Relaxed point defects in SCAl2 (Pna21)

Each is one defect in a periodic cell, named by the atoms that it adds and removes. Nearby atoms may have rearranged, and its site needn't be the most stable one. Unless it was free, the lattice is the bulk crystal's, which may come from another functional.

C in place of one S atom (Al32C17S15, charge -1, atomic moments summing to 0.5 μB), loosely relaxed in r2SCAN:
64
Lattice="-6.0144 -7.0808 5.7279 6.0144 -7.0808 5.7279 -6.0144 7.0808 5.7279" pbc="T T T"
Al -2.32 -1.144 2.345
Al 0.693 -2.395 2.387
C -0.455 -0.887 2.853
Al -3.368 -2.915 4.728
Al -0.356 -0.575 4.783
Al -3.691 -5.955 5.232
Al 2.322 -5.927 5.243
Al -0.703 -4.744 5.219
Al -3.673 1.18 5.245
C -5.567 -6.2 5.71
C 0.465 -6.232 5.712
C -2.57 -4.426 5.698
C 3.462 -4.419 5.72
S -5.515 -2.659 5.685
S 0.492 -2.658 5.712
S -2.525 -0.883 5.706
C -5.578 0.912 5.711
C -2.511 2.684 5.726
S -5.523 4.423 5.724
Al -5.695 -6.443 7.647
Al 0.332 -6.449 7.642
Al -2.693 -4.161 7.642
Al 3.356 -4.166 7.656
Al -5.683 0.605 7.66
Al -2.665 2.92 7.656
Al 0.673 -9.477 7.759
Al -2.306 -8.228 8.086
Al -5.328 -2.425 8.063
Al 0.701 -2.396 8.087
Al -2.325 -1.161 8.112
Al -8.297 -1.148 8.136
C 2.526 -9.72 8.518
C -0.432 -7.989 8.536
C -3.454 -9.725 8.591
S -3.508 -6.199 8.574
S 2.512 -6.187 8.589
S -6.507 -4.421 8.572
S -0.51 -4.418 8.576
C -3.476 -2.654 8.583
C -6.429 -0.922 8.62
C -0.451 -0.902 8.576
S -3.507 0.885 8.576
S -6.525 2.644 8.574
Al -3.336 -9.977 10.523
Al -0.294 -7.716 10.464
Al -9.336 -2.899 10.523
Al -3.612 -2.883 10.55
Al -0.341 -0.639 10.508
Al -6.137 -0.863 10.606
Al -0.688 -11.763 10.943
Al -3.712 -5.947 10.967
Al -0.735 -4.656 10.953
Al -6.535 -4.433 11.081
C -2.625 -4.401 11.429
S -8.472 -0.906 11.445
S -2.523 -0.876 11.43
S -2.477 -7.957 11.453
C -5.572 -6.158 11.453
C -5.489 -2.704 11.457
Al -5.699 -6.45 13.375
Al -2.702 -4.171 13.361
C -3.449 -9.727 14.313
S -3.503 -6.209 14.316
S -6.517 -4.439 14.302

C in place of one Al atom (Al31C17S16, charge +1), loosely relaxed in r2SCAN:
64
Lattice="-6.0144 -7.0808 5.7279 6.0144 -7.0808 5.7279 -6.0144 7.0808 5.7279" pbc="T T T"
Al 0.708 -2.418 2.353
Al -2.323 -1.175 2.373
C -0.458 -0.948 2.843
Al -3.416 -2.919 4.759
Al -0.321 -0.669 4.769
Al -3.724 -5.942 5.228
Al -3.715 1.147 5.206
Al 2.308 -5.908 5.266
Al -0.731 -4.672 5.259
S -5.529 -2.672 5.626
C -5.578 -6.215 5.706
C 0.434 -6.169 5.723
C -2.611 -4.409 5.726
C 3.466 -4.436 5.715
S 0.508 -2.68 5.707
S -2.528 -0.892 5.71
C -5.588 0.888 5.689
C -2.568 2.632 5.705
S -5.512 4.407 5.699
Al -5.752 -6.465 7.647
Al -2.869 -4.133 7.628
Al -5.55 0.683 7.602
Al -2.631 2.946 7.621
Al 0.288 -6.426 7.662
Al 3.393 -4.223 7.656
Al -8.228 -1.256 8.048
Al -2.311 -0.985 8.039
Al -2.309 -8.206 8.09
Al 0.714 -2.406 8.075
Al 0.677 -9.495 8.151
C -4.981 -1.831 8.519
C 2.559 -9.757 8.554
C -3.437 -9.715 8.573
C -0.458 -7.962 8.561
S -3.545 -6.165 8.579
S 2.455 -6.214 8.569
S -6.552 -4.527 8.581
S -0.627 -4.351 8.564
C -3.768 -2.422 8.598
C -6.096 -1.077 8.599
C -0.455 -0.915 8.569
S -3.474 0.951 8.592
S -6.521 2.583 8.58
Al -3.312 -10.001 10.509
Al -0.302 -7.76 10.495
Al -9.343 -2.936 10.498
Al -0.329 -0.643 10.503
Al -3.446 -2.856 10.644
Al -6.284 -0.684 10.662
Al -6.744 -4.765 10.874
Al -0.72 -4.678 10.936
Al -0.669 -11.744 10.969
Al -3.721 -5.944 10.953
C -5.571 -6.228 11.435
C -2.594 -4.416 11.41
S -8.495 -0.887 11.396
S -2.528 -0.875 11.426
S -2.464 -7.969 11.467
S -5.567 -2.7 11.493
Al -5.668 -6.471 13.359
Al -2.683 -4.193 13.362
C -3.415 -9.757 14.295
S -3.405 -6.283 14.297
S -6.493 -4.459 14.292

Al in place of one S atom (Al33C16S15, charge +1), loosely relaxed in r2SCAN:
64
Lattice="-6.0144 -7.0808 5.7279 6.0144 -7.0808 5.7279 -6.0144 7.0808 5.7279" pbc="T T T"
Al 0.701 -2.417 2.393
Al -2.348 -1.152 2.383
C -0.468 -0.924 2.861
Al -3.386 -2.895 4.779
Al -0.311 -0.739 4.793
Al -3.734 -5.89 5.205
Al 2.313 -5.923 5.24
Al -0.722 -4.692 5.236
Al -3.647 1.213 5.255
C -5.557 -6.244 5.734
C 0.448 -6.192 5.733
C -2.585 -4.413 5.712
C 3.448 -4.432 5.729
S 0.508 -2.698 5.732
S -5.53 -2.645 5.742
S -2.512 -0.846 5.721
C -5.517 1.008 5.744
C -2.382 2.785 5.727
S -5.498 4.428 5.729
Al -5.662 -6.518 7.646
Al -2.706 -4.174 7.646
Al 3.307 -4.163 7.638
Al -5.668 0.713 7.649
Al 0.32 -6.434 7.681
Al -2.567 2.951 7.734
Al -2.254 -8.248 8.148
Al -5.333 -2.369 8.113
Al 0.677 -2.402 8.096
Al -8.338 -1.117 8.074
Al -2.322 -1.131 8.099
Al 0.549 -9.459 8.216
S -6.515 -4.456 8.486
C -6.465 -0.836 8.494
C -3.447 -9.72 8.606
C 2.476 -9.707 8.574
S -3.516 -6.204 8.581
S 2.518 -6.165 8.61
S -0.523 -4.399 8.581
C -3.47 -2.635 8.566
C -0.46 -0.908 8.579
S -3.5 0.909 8.578
S -6.558 2.682 8.594
C -0.45 -7.855 8.717
Al -6.261 -0.566 10.383
Al -3.313 -9.986 10.529
Al -9.386 -2.859 10.472
Al -3.321 -2.894 10.469
Al -0.339 -0.644 10.501
Al -0.299 -7.626 10.606
Al -6.741 -5.014 10.661
Al -3.697 -5.946 10.94
Al -0.697 -11.81 11.029
Al -0.716 -4.633 10.955
C -5.547 -6.273 11.443
C -2.61 -4.405 11.448
S -2.502 -7.94 11.458
S -8.441 -0.919 11.457
S -2.554 -0.894 11.452
Al -6.779 -2.756 11.794
Al -5.7 -6.465 13.392
Al -2.75 -4.142 13.38
C -3.459 -9.711 14.291
S -3.52 -6.194 14.307
S -6.505 -4.533 14.455

Al in place of one S atom (Al33C16S15, charge +3), loosely relaxed in r2SCAN:
64
Lattice="-6.0144 -7.0808 5.7279 6.0144 -7.0808 5.7279 -6.0144 7.0808 5.7279" pbc="T T T"
Al -2.338 -1.101 2.346
Al 0.689 -2.365 2.354
C -0.483 -0.892 2.826
Al -3.342 -2.917 4.731
Al -0.341 -0.63 4.75
Al -3.719 -5.976 5.2
Al 2.285 -5.915 5.209
Al -0.692 -4.692 5.221
Al -3.749 1.175 5.208
C -2.575 -4.458 5.599
S -5.537 -2.647 5.594
S -2.544 -0.866 5.599
C -5.586 -6.199 5.702
C 0.437 -6.199 5.737
C 3.424 -4.428 5.71
S 0.469 -2.656 5.709
C -2.59 2.665 5.707
S -5.539 4.448 5.707
C -5.61 0.935 5.758
Al -2.694 -4.199 7.505
Al -5.716 -6.448 7.631
Al 3.304 -4.166 7.633
Al -2.727 2.933 7.632
Al 0.304 -6.467 7.663
Al -5.664 0.607 7.677
Al -2.311 -1.076 7.934
Al -2.361 -8.212 8.101
Al -5.322 -2.416 8.14
Al 0.68 -2.397 8.072
Al -8.332 -1.181 8.099
C 2.453 -9.767 8.416
C -3.419 -2.625 8.37
C -0.477 -0.895 8.547
C -3.48 -9.717 8.58
C -0.529 -7.906 8.646
S -3.536 -6.166 8.551
S 2.47 -6.206 8.562
S -6.518 -4.401 8.577
S -0.574 -4.392 8.615
C -6.458 -0.923 8.595
S -3.513 0.884 8.559
S -6.48 2.658 8.584
Al 0.493 -9.498 8.696
Al -2.766 -2.92 10.099
Al -3.367 -9.986 10.506
Al -9.361 -2.903 10.489
Al -6.356 -0.609 10.514
Al -0.311 -0.617 10.466
Al -0.443 -7.609 10.566
Al -3.751 -5.919 10.906
Al -6.779 -4.735 10.926
Al -0.742 -11.799 10.957
Al -0.69 -4.63 11.04
C -5.593 -6.173 11.433
S -8.5 -0.911 11.446
S -2.58 -0.935 11.398
S -2.561 -7.922 11.463
C -2.684 -4.305 11.486
Al -4.292 -2.876 12.13
Al -5.695 -6.462 13.356
Al -2.575 -4.302 13.503
C -3.48 -9.738 14.297
S -3.517 -6.24 14.289
S -6.572 -4.454 14.306

Al in place of one S atom (Al33C16S15, charge +5), loosely relaxed in r2SCAN:
64
Lattice="-6.0144 -7.0808 5.7279 6.0144 -7.0808 5.7279 -6.0144 7.0808 5.7279" pbc="T T T"
Al 0.717 -2.391 2.286
Al -2.271 -1.135 2.358
C -0.399 -0.901 2.817
Al -0.273 -0.666 4.737
Al -3.206 -2.879 4.795
Al -3.708 -5.852 5.189
Al -0.654 -4.654 5.215
Al -3.67 1.184 5.204
Al 2.336 -6.003 5.263
S -5.473 -2.672 5.634
C -5.54 -6.19 5.68
C 0.458 -6.207 5.698
C 3.472 -4.491 5.686
C -2.509 -4.424 5.695
S 0.537 -2.666 5.665
S -2.461 -0.817 5.689
C -5.532 0.914 5.655
S -5.485 4.425 5.673
C -2.483 2.839 5.834
Al -5.706 -6.453 7.6
Al 0.291 -6.506 7.602
Al -2.625 -4.151 7.603
Al 3.323 -4.201 7.605
Al -5.705 0.636 7.571
Al -2.832 2.655 7.796
Al -2.26 -1.144 8.027
Al -5.284 -2.405 8.091
Al 0.689 -2.423 8.053
Al -8.353 -1.172 8.138
C -3.347 -9.717 8.521
C -0.576 -8.113 8.469
S -0.494 -4.476 8.546
C -3.418 -2.634 8.531
C -6.462 -0.914 8.469
S -6.456 2.658 8.542
C 2.627 -9.724 8.595
Al 0.757 -9.558 8.592
S 2.495 -6.215 8.577
S -3.58 -6.073 8.591
S -6.527 -4.408 8.582
C -0.422 -0.91 8.552
S -3.569 0.763 8.608
Al -2.523 -7.969 8.974
Al -6.414 -0.372 10.29
Al -9.402 -2.879 10.408
Al -3.006 -2.871 10.381
Al -3.355 -10.096 10.527
Al -0.253 -7.735 10.545
Al -0.297 -0.626 10.471
Al -6.815 -4.915 10.838
Al -3.753 -5.786 10.943
Al -0.672 -4.668 10.922
Al -0.687 -11.799 10.953
S -2.502 -7.933 11.297
S -8.443 -0.92 11.295
C -5.562 -6.201 11.432
C -2.538 -4.384 11.44
S -2.494 -0.901 11.448
Al -7.78 -2.349 12.909
Al -5.642 -6.497 13.352
Al -2.639 -4.156 13.371
C -3.466 -9.763 14.227
S -6.525 -4.435 14.247
S -3.476 -6.199 14.268

Al in place of one S atom (Al33C16S15, charge -1), loosely relaxed in r2SCAN:
64
Lattice="-6.0144 -7.0808 5.7279 6.0144 -7.0808 5.7279 -6.0144 7.0808 5.7279" pbc="T T T"
Al 0.707 -2.408 2.345
Al -2.309 -1.149 2.382
C -0.435 -0.913 2.833
Al -3.362 -2.917 4.825
Al -0.336 -0.688 4.763
Al -3.663 -5.967 5.217
Al 2.344 -5.901 5.24
Al -0.691 -4.66 5.206
Al -3.777 1.131 5.21
C -5.523 -6.22 5.706
C 0.481 -6.103 5.72
C -2.55 -4.456 5.695
C 3.474 -4.407 5.711
S 0.499 -2.679 5.711
S -2.528 -0.876 5.689
C -5.636 0.928 5.716
C -2.627 2.583 5.714
S -5.508 4.425 5.7
S -5.524 -2.66 5.758
Al -5.679 -6.472 7.627
Al 0.326 -6.478 7.635
Al -2.648 -4.185 7.609
Al 3.345 -4.17 7.634
Al -5.692 0.654 7.628
Al -2.656 2.896 7.638
Al -2.277 -1.12 8.03
Al -2.291 -8.229 8.101
Al 0.709 -2.403 8.099
Al -8.325 -1.133 8.094
Al 0.672 -9.427 8.169
Al -5.317 -2.421 8.258
S -6.543 -4.488 8.524
C -3.388 -2.63 8.456
C -6.464 -0.858 8.54
C -3.442 -9.734 8.564
C 2.571 -9.705 8.645
S -3.514 -6.185 8.572
S 2.498 -6.205 8.566
S -0.495 -4.422 8.581
C -0.43 -0.903 8.576
S -3.513 0.874 8.58
S -6.532 2.672 8.558
C -0.478 -7.912 8.666
Al -3.287 -2.8 10.364
Al -6.143 -0.547 10.438
Al -3.32 -9.982 10.498
Al -9.308 -2.94 10.509
Al -0.31 -0.629 10.499
Al -0.379 -7.703 10.57
Al -3.782 -5.886 10.939
Al -6.75 -4.787 10.946
Al -0.75 -4.645 10.95
Al -0.667 -11.775 10.977
C -5.594 -6.3 11.448
C -2.655 -4.347 11.426
S -8.398 -0.945 11.437
S -2.47 -0.846 11.439
S -2.55 -7.94 11.455
Al -5.573 -2.774 11.509
Al -5.691 -6.458 13.376
Al -2.74 -4.118 13.375
C -3.436 -9.731 14.309
S -3.502 -6.189 14.293
S -6.536 -4.471 14.377

Al in place of one S atom (Al33C16S15, charge -3), loosely relaxed in r2SCAN:
64
Lattice="-6.0144 -7.0808 5.7279 6.0144 -7.0808 5.7279 -6.0144 7.0808 5.7279" pbc="T T T"
Al 0.71 -2.404 2.329
Al -2.288 -1.154 2.353
C -0.418 -0.901 2.826
Al -3.381 -2.906 4.811
Al -0.328 -0.653 4.759
Al -3.721 -5.931 5.224
Al 2.303 -5.937 5.226
Al -0.711 -4.647 5.199
Al -3.734 1.097 5.201
C -5.572 -6.174 5.697
C 0.435 -6.095 5.7
C -2.57 -4.439 5.696
C 3.435 -4.424 5.692
S -5.53 -2.674 5.693
S 0.494 -2.655 5.709
S -2.5 -0.881 5.702
C -5.566 0.848 5.69
C -2.639 2.574 5.711
S -5.492 4.416 5.688
Al 0.319 -6.49 7.6
Al -5.694 -6.439 7.617
Al -2.673 -4.151 7.615
Al 3.352 -4.173 7.62
Al -5.685 0.615 7.603
Al -2.658 2.892 7.624
Al 0.735 -9.438 8.044
Al -2.293 -8.222 8.076
Al 0.715 -2.404 8.11
Al -2.274 -1.157 8.077
Al -8.319 -1.127 8.06
S 2.502 -6.214 8.547
S -6.563 -4.494 8.521
C -3.367 -2.642 8.543
C -6.504 -0.813 8.542
C -3.439 -9.734 8.552
C 2.61 -9.712 8.63
C -0.462 -7.945 8.617
S -3.52 -6.175 8.577
S -0.476 -4.432 8.565
C -0.415 -0.895 8.58
S -3.504 0.866 8.576
S -6.5 2.674 8.553
Al -5.314 -2.383 8.79
Al -3.338 -9.987 10.488
Al -0.345 -7.764 10.534
Al -9.254 -2.919 10.509
Al -3.314 -2.949 10.501
Al -6.355 -0.574 10.505
Al -0.322 -0.615 10.508
Al -0.653 -4.724 10.937
Al -0.692 -11.736 10.959
Al -3.764 -5.853 10.954
Al -6.74 -4.699 10.966
S -2.551 -7.965 11.424
C -5.595 -6.26 11.443
C -2.481 -4.47 11.444
Al -5.556 -2.668 11.38
S -2.447 -0.851 11.442
S -8.587 -0.827 11.449
Al -2.7 -4.131 13.344
Al -5.693 -6.446 13.366
C -3.424 -9.73 14.3
S -3.519 -6.175 14.291
S -6.537 -4.458 14.338

Al in place of one S atom (Al33C16S15, charge +2, atomic moments summing to 0.3 μB), loosely relaxed in r2SCAN:
64
Lattice="-6.0144 -7.0808 5.7279 6.0144 -7.0808 5.7279 -6.0144 7.0808 5.7279" pbc="T T T"
Al 0.69 -2.364 2.344
Al -2.348 -1.115 2.305
C -0.487 -0.894 2.818
Al -3.338 -2.918 4.729
Al -0.36 -0.64 4.742
Al -3.689 -5.958 5.216
Al 2.316 -5.916 5.219
Al -0.68 -4.697 5.221
Al -3.763 1.183 5.206
C -2.553 -4.442 5.625
S -5.528 -2.641 5.616
S -2.549 -0.862 5.611
C -5.547 -6.185 5.715
C 0.459 -6.207 5.724
C 3.434 -4.412 5.726
S 0.477 -2.662 5.707
C -5.639 0.965 5.732
C -2.595 2.658 5.718
S -5.541 4.444 5.7
Al -2.66 -4.172 7.542
Al -5.704 -6.446 7.637
Al 3.318 -4.164 7.649
Al -2.723 2.925 7.643
Al 0.325 -6.475 7.652
Al -5.676 0.627 7.651
Al -2.282 -1.083 7.954
Al -2.348 -8.216 8.093
Al -5.307 -2.408 8.122
Al 0.689 -2.4 8.08
Al -8.33 -1.171 8.104
C 2.462 -9.762 8.425
C -3.403 -2.606 8.381
S -3.52 -6.171 8.55
C -0.446 -0.889 8.549
C -3.476 -9.714 8.579
Al 0.512 -9.519 8.639
C -0.513 -7.921 8.632
S 2.481 -6.203 8.565
S -6.508 -4.398 8.6
S -0.542 -4.422 8.582
C -6.453 -0.911 8.571
S -3.519 0.886 8.553
S -6.487 2.667 8.578
Al -3.063 -2.75 10.234
Al -3.358 -9.983 10.508
Al -9.36 -2.905 10.501
Al -6.312 -0.613 10.483
Al -0.297 -0.597 10.473
Al -0.424 -7.619 10.553
Al -3.744 -5.952 10.891
Al -0.727 -11.797 10.987
Al -6.759 -4.711 10.982
Al -0.758 -4.606 10.977
C -5.586 -6.202 11.43
S -8.469 -0.915 11.439
S -2.459 -0.827 11.388
S -2.549 -7.93 11.46
C -2.735 -4.312 11.462
Al -4.591 -3.246 12.057
Al -5.678 -6.462 13.362
Al -2.589 -4.264 13.466
C -3.469 -9.733 14.307
S -3.498 -6.222 14.292
S -6.589 -4.483 14.368

Al in place of one S atom (Al33C16S15, charge +4, atomic moments summing to 0.3 μB), loosely relaxed in r2SCAN:
64
Lattice="-6.0144 -7.0808 5.7279 6.0144 -7.0808 5.7279 -6.0144 7.0808 5.7279" pbc="T T T"
Al 0.698 -2.357 2.352
Al -2.313 -1.064 2.412
C -0.46 -0.883 2.838
Al -3.354 -2.902 4.763
Al -0.316 -0.656 4.76
Al -3.738 -5.974 5.2
Al 2.263 -5.903 5.201
Al -0.696 -4.647 5.236
Al -3.774 1.163 5.203
C -2.586 -4.458 5.586
S -5.547 -2.651 5.595
S -2.544 -0.864 5.598
C -5.602 -6.195 5.704
C 0.415 -6.172 5.739
C 3.417 -4.431 5.701
S 0.472 -2.655 5.717
C -2.623 2.655 5.705
S -5.544 4.45 5.713
C -5.621 0.907 5.754
Al -2.731 -4.206 7.486
Al -5.709 -6.441 7.634
Al 3.292 -4.168 7.621
Al -2.73 2.928 7.631
Al 0.289 -6.474 7.657
Al -5.656 0.594 7.668
Al -2.328 -1.075 7.933
Al -2.362 -8.213 8.102
Al 0.673 -2.396 8.075
Al -8.349 -1.191 8.074
Al -5.33 -2.412 8.152
C 2.496 -9.762 8.45
C -3.432 -2.63 8.372
C -3.477 -9.719 8.575
C -0.52 -7.927 8.625
S -3.534 -6.159 8.558
S 2.451 -6.199 8.56
S -6.53 -4.401 8.578
S -0.608 -4.368 8.644
C -6.478 -0.92 8.587
C -0.493 -0.901 8.552
S -3.518 0.877 8.561
S -6.457 2.652 8.589
Al 0.511 -9.515 8.67
Al -2.595 -2.994 10.005
Al -3.363 -9.984 10.499
Al -9.369 -2.909 10.476
Al -0.291 -0.617 10.461
Al -6.472 -0.459 10.453
Al -0.447 -7.633 10.551
Al -0.752 -11.798 10.946
Al -3.768 -5.896 10.913
Al -6.881 -4.877 10.859
Al -0.67 -4.641 11.083
C -5.605 -6.179 11.434
S -2.619 -0.951 11.413
S -8.521 -0.91 11.446
S -2.569 -7.91 11.45
C -2.674 -4.285 11.508
Al -3.924 -2.765 12.204
Al -5.716 -6.459 13.358
Al -2.554 -4.352 13.568
C -3.489 -9.744 14.289
S -3.534 -6.258 14.293
S -6.569 -4.451 14.288

Al in place of one S atom (Al33C16S15, charge -2, atomic moments summing to 0.4 μB), loosely relaxed in r2SCAN:
64
Lattice="-6.0144 -7.0808 5.7279 6.0144 -7.0808 5.7279 -6.0144 7.0808 5.7279" pbc="T T T"
Al 0.706 -2.407 2.336
Al -2.3 -1.155 2.365
C -0.428 -0.907 2.827
Al -3.387 -2.912 4.809
Al -0.33 -0.665 4.758
Al -3.697 -5.948 5.221
Al 2.317 -5.92 5.228
Al -0.705 -4.638 5.205
Al -3.739 1.116 5.206
C -5.553 -6.191 5.698
C 0.452 -6.083 5.713
C -2.566 -4.443 5.693
C 3.452 -4.418 5.696
S -5.525 -2.668 5.718
S 0.496 -2.659 5.708
S -2.51 -0.881 5.694
C -5.584 0.877 5.7
C -2.621 2.591 5.708
S -5.504 4.418 5.69
Al -5.692 -6.455 7.617
Al 0.32 -6.479 7.617
Al -2.669 -4.169 7.61
Al 3.344 -4.173 7.622
Al -5.684 0.622 7.613
Al -2.657 2.897 7.629
Al 0.699 -9.437 8.091
Al -2.298 -8.221 8.09
Al 0.708 -2.403 8.1
Al -8.327 -1.132 8.075
Al -2.28 -1.141 8.057
S -6.561 -4.496 8.521
C -3.371 -2.642 8.518
C -3.443 -9.734 8.557
C 2.587 -9.715 8.624
C -0.471 -7.932 8.631
S -3.52 -6.181 8.573
S 2.5 -6.212 8.554
S -0.486 -4.428 8.572
C -0.425 -0.897 8.575
C -6.497 -0.827 8.552
S -3.508 0.868 8.575
S -6.512 2.67 8.555
Al -5.318 -2.405 8.67
Al -3.257 -2.892 10.445
Al -3.332 -9.987 10.491
Al -0.347 -7.748 10.547
Al -9.299 -2.927 10.506
Al -0.318 -0.617 10.5
Al -6.288 -0.53 10.482
Al -3.754 -5.891 10.95
Al -0.69 -4.703 10.942
Al -0.677 -11.742 10.966
Al -6.73 -4.737 10.955
S -2.544 -7.961 11.437
C -5.584 -6.275 11.442
C -2.545 -4.433 11.437
Al -5.553 -2.684 11.405
S -8.516 -0.873 11.444
S -2.461 -0.852 11.44
Al -5.691 -6.451 13.367
Al -2.709 -4.134 13.358
C -3.436 -9.732 14.301
S -3.513 -6.184 14.291
S -6.535 -4.462 14.346

Al in place of one C atom (Al33C15S16, charge -1), loosely relaxed in r2SCAN:
64
Lattice="-6.0144 -7.0808 5.7279 6.0144 -7.0808 5.7279 -6.0144 7.0808 5.7279" pbc="T T T"
Al 0.673 -2.353 2.347
Al -2.326 -1.167 2.399
C -0.514 -0.976 3.026
Al -3.347 -2.929 4.779
Al -0.39 -0.655 4.917
Al -3.28 -5.885 5.104
Al 2.328 -5.936 5.222
Al -0.553 -4.628 5.215
Al -3.74 1.17 5.22
Al -5.461 -6.203 5.738
C 0.473 -6.201 5.702
C -2.361 -4.309 5.719
C 3.308 -4.342 5.712
S -5.521 -2.589 5.706
S 0.539 -2.62 5.726
S -2.593 -0.858 5.707
C -5.584 0.891 5.715
C -2.607 2.658 5.713
S -5.547 4.338 5.704
Al 0.335 -6.457 7.629
Al -2.661 -4.192 7.638
Al 3.316 -4.154 7.646
Al -5.683 0.625 7.636
Al -2.719 2.938 7.625
Al -5.717 -6.467 8.03
Al -2.375 -1.191 8.016
Al 0.692 -9.481 8.081
Al -2.299 -8.203 8.091
Al -5.338 -2.422 8.087
Al 0.703 -2.443 8.054
Al -8.304 -1.155 8.076
C -0.513 -0.996 8.416
C -3.473 -9.689 8.544
C 2.545 -9.756 8.582
C -0.43 -7.969 8.573
S 2.506 -6.198 8.564
S -0.482 -4.448 8.583
C -3.48 -2.688 8.562
C -6.442 -0.897 8.572
S -3.5 0.88 8.574
S -6.486 2.66 8.566
S -3.442 -6.195 8.692
S -6.572 -4.371 8.694
Al -0.472 -0.856 10.339
Al -3.394 -9.915 10.475
Al -0.309 -7.698 10.501
Al -9.366 -2.891 10.508
Al -3.357 -2.93 10.496
Al -6.29 -0.653 10.499
Al -0.882 -11.568 10.869
Al -3.697 -5.937 11.023
Al -6.737 -4.659 11.026
Al -0.703 -4.703 10.962
S -2.485 -7.965 11.437
C -2.557 -4.416 11.441
S -8.397 -0.924 11.435
S -2.57 -0.926 11.447
C -5.586 -6.177 11.485
S -5.492 -2.673 11.452
Al -5.709 -6.461 13.425
Al -2.661 -4.158 13.356
S -3.434 -6.211 14.215
S -6.57 -4.374 14.237
C -3.456 -9.712 14.312

C in place of one S atom (Al80C41S39, charge -2), relaxed in r2SCAN:
160
Lattice="0 14.1616 0 6.0144 7.0808 -11.4557 -12.0288 7.0808 -5.7279" pbc="T T T"
Al -5.692 14.808 -15.265
Al -2.684 24.143 -15.265
Al -2.698 17.082 -15.242
Al -5.689 21.829 -15.233
Al -2.316 13.016 -14.824
Al -5.332 18.818 -14.773
Al -2.33 20.057 -14.762
Al -5.323 25.933 -14.8
S -6.522 16.809 -14.353
C -3.453 11.508 -14.332
C -6.459 13.282 -14.327
C -0.448 13.268 -14.337
S -3.507 15.033 -14.335
S -0.498 16.814 -14.342
C -3.475 18.572 -14.287
C -6.447 20.327 -14.285
C -0.449 20.344 -14.328
S -3.501 22.12 -14.329
S -6.512 23.892 -14.337
S -0.499 23.899 -14.33
Al -3.351 11.248 -12.396
Al 2.682 11.258 -12.405
Al -0.335 13.536 -12.405
Al -6.351 13.613 -12.397
Al 2.675 18.331 -12.399
Al -0.346 20.61 -12.393
Al -3.668 18.321 -12.286
Al -6.171 20.306 -12.275
Al -0.737 16.569 -11.96
Al 2.31 22.393 -11.953
Al -6.706 23.553 -11.964
Al -0.7 9.477 -11.948
Al -3.719 15.328 -11.931
Al 2.302 15.302 -11.947
Al -3.7 22.365 -11.931
Al -6.519 16.882 -11.812
C -2.564 9.73 -11.468
C 3.451 9.734 -11.474
S -5.529 11.503 -11.485
S 0.505 11.508 -11.469
S -8.522 13.281 -11.468
S -2.507 13.275 -11.47
S 3.506 13.279 -11.462
C -5.579 15.117 -11.461
C 0.43 15.065 -11.474
C -8.515 16.836 -11.463
C -2.588 16.83 -11.485
C 3.449 16.806 -11.47
C -5.492 18.585 -11.5
S 0.502 18.582 -11.47
S -8.532 20.368 -11.473
S -2.495 20.365 -11.48
S 3.507 20.361 -11.47
C -5.559 22.066 -11.486
C 0.447 22.136 -11.471
C -8.569 23.876 -11.474
Al -2.704 17.088 -9.569
Al -5.686 21.845 -9.563
Al 0.335 7.712 -9.538
Al -8.686 9.983 -9.543
Al -2.683 9.987 -9.538
Al 3.356 9.996 -9.533
Al -5.709 14.812 -9.546
Al 0.324 14.799 -9.541
Al -8.665 17.08 -9.541
Al 3.339 17.067 -9.535
Al -5.306 18.855 -9.512
Al 3.707 5.944 -9.078
Al -5.319 11.766 -9.111
Al 0.707 11.769 -9.081
Al -8.325 13.016 -9.089
Al -2.314 13.02 -9.089
Al 0.7 18.845 -9.087
Al -8.305 20.078 -9.125
Al -2.309 20.085 -9.119
Al 3.733 13.011 -9.04
C -3.487 18.609 -8.664
C -6.438 20.309 -8.662
S -3.5 7.967 -8.602
S 2.512 7.967 -8.606
S -6.511 9.734 -8.611
S -0.497 9.743 -8.605
C -9.463 11.506 -8.608
C -3.454 11.512 -8.608
C 2.566 11.512 -8.597
C -6.459 13.266 -8.612
C -0.444 13.272 -8.607
S -9.525 15.039 -8.601
S -3.507 15.038 -8.598
S 2.505 15.045 -8.609
S -6.512 16.816 -8.6
S -0.502 16.823 -8.61
C -9.465 18.592 -8.6
C 2.569 18.594 -8.604
C -0.44 20.352 -8.608
S -9.524 22.123 -8.609
Al -0.314 6.46 -6.678
Al -9.35 11.247 -6.671
Al -3.339 11.247 -6.677
Al 2.717 11.261 -6.657
Al -6.35 13.526 -6.681
Al -0.328 13.53 -6.674
Al -9.346 18.33 -6.675
Al -3.369 18.331 -6.743
Al 2.695 18.324 -6.672
Al -6.312 20.579 -6.743
Al -6.715 16.551 -6.254
Al -9.715 8.22 -6.223
Al -3.699 8.216 -6.236
Al 2.36 8.265 -6.21
Al -6.717 9.458 -6.231
Al -0.688 9.48 -6.222
Al -9.721 15.295 -6.213
Al -3.712 15.308 -6.237
Al 2.316 15.285 -6.219
Al -0.705 16.562 -6.237
S -2.5 6.193 -5.753
C -5.569 7.948 -5.764
S -11.529 11.497 -5.757
C -2.576 16.824 -5.766
S -8.509 20.355 -5.754
S 0.506 4.423 -5.743
C -11.584 7.968 -5.75
C 0.471 7.984 -5.746
C -8.578 9.726 -5.73
C -2.56 9.725 -5.741
S -5.514 11.493 -5.743
S 0.494 11.503 -5.741
S -8.521 13.269 -5.731
S -2.51 13.276 -5.739
C -11.587 15.039 -5.721
C -5.575 15.046 -5.743
C 0.437 15.058 -5.744
C -8.579 16.804 -5.741
S -11.535 18.581 -5.736
S -5.517 18.574 -5.748
Al -5.693 7.703 -3.829
Al 0.343 7.711 -3.815
Al -2.678 9.987 -3.81
Al -5.699 14.783 -3.814
Al 0.329 14.794 -3.812
Al -2.687 17.08 -3.832
Al -5.32 4.685 -3.376
Al 0.699 4.682 -3.358
Al -2.309 5.937 -3.372
Al -5.323 11.761 -3.357
Al 0.705 11.764 -3.364
Al -2.311 13.016 -3.361
S -0.509 2.659 -2.891
C -3.454 4.435 -2.883
C -0.444 6.191 -2.882
S -3.511 7.96 -2.881
S -0.499 9.734 -2.874
C -3.452 11.51 -2.877
C -0.444 13.267 -2.881
S -3.51 15.046 -2.886
Al -0.328 6.443 -0.943
Al -0.326 13.528 -0.948
Al -0.693 2.4 -0.492
Al -0.694 9.465 -0.482
